Relaxed structures: Fm-3m CaF2(111) on Pmn21 Cu2MgSiSe4(010)

4 cells of CaF2(111) on 1 of Cu2MgSiSe4(010), with [1-21] along [001]; the film is strained by +3.1% and −2.3% in the plane and −0.2% along its normal. The learned potential PET-MAD placed the film on the substrate, for up to three pairs of terminations. DFT then relaxed up to 6 Å on each side of the interface, with the rest of the substrate held and the rest of the film rigid, and the same atoms of each slab alone.

The interface (24 Ca, 16 Cu, 48 F, 8 Mg, 32 Se and 8 Si atoms), relaxed in r2SCAN+rVV10:
136
Lattice="6.4949 0 0 0 7.916 0 0 0 57.6" pbc="T T F"
Se 0.754 1.826 6.679
Se 0.754 6.089 6.68
Cu 2.919 1.979 7.498
Cu 2.916 5.93 7.502
Se 4.203 7.913 7.647
Si 0.026 0 7.839
Mg 0.155 3.958 8.017
Se 4.016 3.956 8.123
Se 0.713 0.002 10.047
Mg 3.303 7.915 10.072
Si 3.295 3.958 10.297
Se 1.009 3.958 10.429
Cu 6.491 1.954 11.244
Cu 6.491 5.962 11.244
Se 4.105 2.12 11.381
Se 4.105 5.796 11.381
Se 0.858 1.838 13.515
Se 0.858 6.078 13.515
Cu 3.244 2.004 13.652
Cu 3.244 5.912 13.652
Se 4.258 0 14.503
Si 0.057 0 14.633
Mg 0.078 3.958 14.786
Se 3.992 3.958 14.841
Se 0.745 0 16.818
Mg 3.325 0 16.873
Si 3.304 3.958 17.026
Se 1.01 3.958 17.156
Cu 6.491 1.954 18.007
Cu 6.491 5.962 18.007
Se 4.105 2.12 18.144
Se 4.105 5.796 18.144
Se 0.858 1.838 20.278
Se 0.858 6.078 20.278
Cu 3.244 2.004 20.415
Cu 3.244 5.912 20.415
Se 4.258 0 21.266
Si 0.057 0 21.396
Mg 0.078 3.958 21.549
Se 3.992 3.958 21.604
Se 0.745 0 23.581
Mg 3.325 0 23.636
Si 3.304 3.958 23.789
Se 1.01 3.958 23.919
Cu 6.491 1.954 24.77
Cu 6.491 5.962 24.77
Se 4.105 2.12 24.907
Se 4.105 5.796 24.907
Se 0.86 1.846 27.051
Se 0.86 6.072 27.051
Cu 3.239 2.005 27.168
Cu 3.239 5.912 27.168
Se 4.273 0.001 27.966
Si 0.063 0.001 28.159
Se 3.988 3.959 28.322
Mg 0.075 3.959 28.361
Mg 3.371 0.002 30.332
Se 0.779 0.001 30.357
Si 3.343 3.959 30.517
Se 1.037 3.959 30.737
Cu 6.404 1.974 31.322
Cu 6.404 5.943 31.321
Se 4.072 2.107 31.616
Se 4.072 5.812 31.616
F 0.436 1.914 33.534
F 0.436 6.006 33.534
F 3.635 0.002 33.819
F 3.584 3.96 34.05
Ca 5.809 0.002 34.506
Ca 2.578 1.972 34.487
Ca 5.773 3.961 34.474
Ca 2.578 5.949 34.487
F 1.456 0.002 35.279
F 4.833 1.959 35.265
F 1.371 3.96 35.261
F 4.832 5.962 35.265
F 5.765 0.002 36.842
F 2.535 1.988 36.79
F 5.737 3.96 36.83
F 2.535 5.933 36.79
Ca 1.45 0.002 37.599
Ca 4.701 1.985 37.596
Ca 1.441 3.96 37.584
Ca 4.701 5.936 37.596
F 3.618 0.002 38.373
F 0.391 1.984 38.368
F 3.611 3.96 38.379
F 0.391 5.937 38.368
F 1.401 0.003 39.929
F 4.648 1.982 39.929
F 1.401 3.961 39.929
F 4.648 5.939 39.929
Ca 3.584 0.002 40.713
Ca 0.336 1.981 40.713
Ca 3.584 3.96 40.713
Ca 0.336 5.939 40.713
F 5.766 0.001 41.496
F 2.519 1.98 41.496
F 5.766 3.959 41.496
F 2.519 5.938 41.496
F 3.566 0.003 43.057
F 0.318 1.982 43.057
F 3.566 3.961 43.057
F 0.318 5.939 43.057
Ca 5.749 0.002 43.84
Ca 2.501 1.981 43.84
Ca 5.749 3.96 43.84
Ca 2.501 5.939 43.84
F 1.436 0.001 44.624
F 4.684 1.98 44.624
F 1.436 3.959 44.624
F 4.684 5.938 44.624
F 5.697 -0.001 46.189
F 2.45 1.978 46.189
F 5.697 3.957 46.189
F 2.45 5.936 46.189
Ca 1.376 0.001 46.976
Ca 4.623 1.98 46.976
Ca 1.376 3.959 46.976
Ca 4.623 5.938 46.976
F 0.307 1.977 47.757
F 3.554 3.956 47.757
F 0.307 5.935 47.757
F 3.554 7.914 47.757
F 1.331 0 49.298
F 4.579 1.979 49.298
F 1.331 3.958 49.298
F 4.579 5.937 49.298
Ca 0.261 1.977 50.085
Ca 3.509 3.955 50.085
Ca 0.261 5.935 50.085
Ca 3.509 7.914 50.085
F 5.669 0 50.892
F 2.422 1.979 50.892
F 5.669 3.958 50.892
F 2.422 5.937 50.892

The strained slab of Fm-3m CaF2(111) alone (24 Ca and 48 F atoms), relaxed in r2SCAN+rVV10:
72
Lattice="6.4949 0 0 0 7.916 0 0 0 30.24" pbc="T T F"
F 3.683 0.003 6.531
F 0.436 1.981 6.531
F 3.683 3.961 6.531
F 0.436 5.939 6.531
Ca 5.842 0.002 7.323
Ca 2.595 1.98 7.323
Ca 5.843 3.96 7.323
Ca 2.595 5.938 7.323
F 1.527 0.002 8.107
F 4.775 1.982 8.107
F 1.528 3.96 8.107
F 4.775 5.94 8.107
F 5.793 0.002 9.645
F 2.546 1.981 9.645
F 5.793 3.96 9.645
F 2.546 5.939 9.645
Ca 1.474 0.002 10.431
Ca 4.721 1.98 10.431
Ca 1.474 3.96 10.431
Ca 4.721 5.938 10.431
F 3.65 0.002 11.21
F 0.402 1.981 11.21
F 3.65 3.96 11.21
F 0.402 5.939 11.21
F 1.417 0.002 12.771
F 4.664 1.981 12.771
F 1.417 3.96 12.771
F 4.664 5.939 12.771
Ca 3.6 0.002 13.554
Ca 0.353 1.981 13.554
Ca 3.6 3.96 13.554
Ca 0.353 5.939 13.554
F 5.783 0 14.337
F 2.535 1.979 14.337
F 5.783 3.958 14.337
F 2.535 5.937 14.337
F 3.582 0.002 15.899
F 0.334 1.981 15.899
F 3.582 3.96 15.899
F 0.334 5.939 15.899
Ca 5.765 0.002 16.682
Ca 2.518 1.981 16.682
Ca 5.765 3.96 16.682
Ca 2.518 5.939 16.682
F 1.453 0 17.465
F 4.7 1.979 17.465
F 1.453 3.958 17.465
F 4.7 5.937 17.465
F 2.466 1.978 19.03
F 5.713 3.957 19.03
F 2.466 5.936 19.03
F 5.713 7.915 19.03
Ca 1.392 0 19.817
Ca 4.639 1.979 19.817
Ca 1.392 3.958 19.817
Ca 4.639 5.937 19.817
F 0.323 1.976 20.599
F 3.571 3.955 20.599
F 0.323 5.934 20.599
F 3.571 7.913 20.599
F 1.348 0 22.14
F 4.595 1.979 22.14
F 1.348 3.958 22.14
F 4.595 5.937 22.14
Ca 0.278 1.976 22.926
Ca 3.525 3.955 22.926
Ca 0.278 5.934 22.926
Ca 3.525 7.913 22.926
F 2.438 1.978 23.734
F 5.686 3.957 23.734
F 2.438 5.936 23.734
F 5.686 7.915 23.734
